Relaxed surfaces of ScCuGe (P-62m)

Miller indices refer to the conventional cell with roughly a = 6.5 Å, c = 4.0 Å. A slab's termination, or an adsorbate's site, needn't be the most stable one. Unless it was free, the lattice is the bulk crystal's, which may come from another functional.

A (11-21) slab (9 Cu, 9 Ge and 9 Sc atoms), relaxed in RPBE with the first 9 atoms held:
27
Lattice="7.7385 0 0 -0.7312 7.7039 0 0 0 21.3169" pbc="T T F"
Ge 7.007 4.868 10.004
Ge 4.184 7.436 10.004
Sc 5.552 2.467 10.189
Sc 1.931 5.761 10.189
Cu 2.78 0.983 10.626
Cu 0.716 2.861 10.626
Sc 6.846 7.527 10.911
Ge 3.138 3.45 11.281
Cu 4.872 5.356 11.313
Ge 5.106 2.619 7.348
Ge 2.125 5.331 7.348
Sc 3.51 0.32 7.699
Sc -0.014 3.525 7.699
Cu 6.461 0.677 8.237
Cu 0.063 6.496 8.237
Sc 4.754 5.226 8.294
Cu 2.849 3.132 8.488
Ge 1.09 1.198 8.7
Sc 4.758 0.267 12.76
Ge 6.963 2.061 12.764
Sc -0.184 4.762 12.76
Ge 1.394 7.126 12.764
Cu 4.891 3.374 13.07
Cu 2.897 5.188 13.07
Sc 1.881 2.068 13.252
Cu 6.827 7.506 13.601
Ge 5.203 5.72 13.865

A (11-21) slab (9 Cu, 9 Ge and 9 Sc atoms), relaxed in RPBE with the first 14 atoms held:
27
Lattice="7.7385 0 0 -0.7312 7.7039 0 0 0 21.3169" pbc="T T F"
Ge 5.203 5.72 6.202
Cu 6.827 7.506 6.466
Sc 1.881 2.068 6.815
Cu 4.891 3.374 6.997
Cu 2.897 5.188 6.997
Sc 4.758 0.267 7.307
Ge 6.963 2.061 7.302
Sc -0.184 4.762 7.307
Ge 1.394 7.126 7.302
Ge 3.138 3.45 8.786
Cu 4.872 5.356 8.754
Sc 6.846 7.527 9.156
Cu 2.78 0.983 9.441
Cu 0.716 2.861 9.441
Sc 5.55 2.495 9.823
Sc 1.959 5.761 9.823
Ge 7.007 4.885 10.048
Ge 4.201 7.438 10.048
Ge 1.097 1.206 11.365
Cu 2.851 3.135 11.558
Cu 6.467 0.693 11.806
Sc 4.758 5.231 11.763
Cu 0.078 6.503 11.806
Sc 3.519 0.32 12.346
Sc -0.014 3.533 12.346
Ge 5.11 2.624 12.688
Ge 2.129 5.335 12.688

A (11-21) slab with C added as an adsorbate (1 C, 9 Cu, 9 Ge and 9 Sc atoms), relaxed in RPBE with the first 15 atoms held:
28
Lattice="7.7385 0 0 -0.7312 7.7039 0 0 0 21.3169" pbc="T T F"
Ge 5.106 2.619 6.098
Ge 2.125 5.331 6.098
Sc 3.51 0.32 6.449
Sc -0.014 3.525 6.449
Cu 6.461 0.677 6.987
Sc 4.754 5.226 7.044
Cu 0.063 6.496 6.987
Cu 2.849 3.132 7.238
Ge 1.09 1.198 7.45
Ge 7.007 4.868 8.754
Ge 4.184 7.436 8.754
Sc 5.552 2.467 8.939
Sc 1.931 5.761 8.939
Cu 2.78 0.983 9.376
Cu 0.716 2.861 9.376
Sc 6.851 7.532 9.717
Ge 3.129 3.44 9.844
Cu 4.882 5.367 10.04
Sc 4.928 0.213 11.515
Ge 6.988 2.196 11.535
Sc -0.254 4.926 11.515
C 5.848 6.429 11.549
Ge 1.526 7.165 11.535
Cu 4.785 3.271 11.733
Cu 2.805 5.072 11.733
Sc 1.968 2.163 11.98
Cu 0.066 0.073 12.395
Ge 4.935 5.425 12.988

A (11-21) slab with C added as an adsorbate (1 C, 9 Cu, 9 Ge and 9 Sc atoms), relaxed in RPBE with the first 14 atoms held:
28
Lattice="7.7385 0 0 -0.7312 7.7039 0 0 0 21.3169" pbc="T T F"
Ge 5.203 5.72 6.202
Cu 6.827 7.506 6.466
Sc 1.881 2.068 6.815
Cu 4.891 3.374 6.997
Cu 2.897 5.188 6.997
Sc 4.758 0.267 7.307
Ge 6.963 2.061 7.302
Sc -0.184 4.762 7.307
Ge 1.394 7.126 7.302
Ge 3.138 3.45 8.786
Cu 4.872 5.356 8.754
Sc 6.846 7.527 9.156
Cu 2.78 0.983 9.441
Cu 0.716 2.861 9.441
Sc 1.971 5.791 9.824
Sc 5.509 2.462 9.977
Ge 7.009 4.879 10.086
Ge 4.23 7.395 10.068
Cu 2.721 3.235 11.343
Ge 1.073 1.23 11.367
Cu 0.172 6.516 11.821
Cu 6.558 0.396 11.898
Sc 4.801 5.014 11.886
C 4.514 2.741 11.952
Sc 3.691 0.626 12.319
Sc 0.243 3.694 12.398
Ge 2.242 5.492 12.723
Ge 5.774 2.291 13.369

A (11-21) slab (9 Cu, 9 Ge and 9 Sc atoms), relaxed in RPBE with the first 15 atoms held:
27
Lattice="7.7385 0 0 -0.7312 7.7039 0 0 0 21.3169" pbc="T T F"
Ge 5.106 2.619 6.098
Ge 2.125 5.331 6.098
Sc 3.51 0.32 6.449
Sc -0.014 3.525 6.449
Cu 6.461 0.677 6.987
Sc 4.754 5.226 7.044
Cu 0.063 6.496 6.987
Cu 2.849 3.132 7.238
Ge 1.09 1.198 7.45
Ge 7.007 4.868 8.754
Ge 4.184 7.436 8.754
Sc 5.552 2.467 8.939
Sc 1.931 5.761 8.939
Cu 2.78 0.983 9.376
Cu 0.716 2.861 9.376
Sc 6.873 7.556 9.648
Ge 3.121 3.431 9.965
Cu 4.882 5.367 9.955
Sc 4.765 0.275 11.499
Ge 6.966 2.072 11.514
Sc -0.177 4.769 11.499
Ge 1.404 7.13 11.514
Cu 4.882 3.387 11.765
Cu 2.911 5.18 11.765
Sc 1.892 2.08 11.986
Cu 6.834 7.513 12.335
Ge 5.206 5.724 12.554
